Relaxed surfaces of CRe7N2 (P-6m2)

Miller indices refer to the conventional cell with roughly a = 2.8 Å, c = 16.9 Å. A slab's termination, or an adsorbate's site, needn't be the most stable one. Unless it was free, the lattice is the bulk crystal's, which may come from another functional.

A (0001) slab with N2Re3 beyond the crystal's formula (CN4Re10), relaxed in PBEsol:
15
Lattice="2.8233 0 0 -1.4117 2.4451 0 0 0 38.4191" pbc="T T F"
N 1.412 0.815 7.466
Re 0 1.63 8.561
Re 1.412 0.815 10.809
Re 0 1.63 12.925
N 1.412 0.815 14.3
Re 0 1.63 15.728
Re 1.412 0.815 17.822
C 0 1.63 19.21
Re 1.412 0.815 20.597
Re 0 1.63 22.691
N 1.412 0.815 24.119
Re 0 1.63 25.494
Re 1.412 0.815 27.611
Re 0 1.63 29.858
N 1.412 0.815 30.953

A (0001) slab with CN2Re4 beyond the crystal's formula (C2N4Re11), relaxed in PBEsol:
17
Lattice="2.8233 0 0 -1.4117 2.4451 0 0 0 41.2188" pbc="T T F"
N 1.412 0.815 7.454
Re 0 1.63 8.579
Re 1.412 0.815 10.78
C 0 1.63 12.156
Re 1.412 0.815 13.571
Re 0 1.63 15.662
N 1.412 0.815 17.078
Re 0 1.63 18.466
Re 1.412 0.815 20.609
Re 0 1.63 22.753
N 1.412 0.815 24.141
Re 0 1.63 25.557
Re 1.412 0.815 27.648
C 0 1.63 29.063
Re 1.412 0.815 30.439
Re 0 1.63 32.64
N 1.412 0.815 33.765

A (0001) slab with N2Re6 beyond the crystal's formula (C2N6Re20), relaxed in PBEsol:
28
Lattice="2.8233 0 0 0 4.8901 0 0 0 38.4191" pbc="T T F"
N 1.412 0.699 7.575
Re 0 1.65 8.574
Re 1.412 4.022 8.674
Re 1.412 0.796 10.763
Re 0 3.307 10.818
Re 0 1.638 12.915
Re 1.412 4.092 12.929
N 1.412 0.828 14.282
N 0 3.269 14.313
Re 0 1.639 15.726
Re 1.412 4.088 15.73
Re 1.412 0.828 17.822
Re 0 3.272 17.823
C 0 1.643 19.21
C 1.412 4.089 19.21
Re 1.412 0.828 20.597
Re 0 3.272 20.596
Re 0 1.639 22.693
Re 1.412 4.088 22.689
N 1.412 0.828 24.137
N 0 3.269 24.107
Re 0 1.638 25.504
Re 1.412 4.092 25.49
Re 0 3.307 27.601
Re 1.412 0.796 27.656
Re 1.412 4.022 29.745
Re 0 1.65 29.845
N 1.412 0.699 30.844
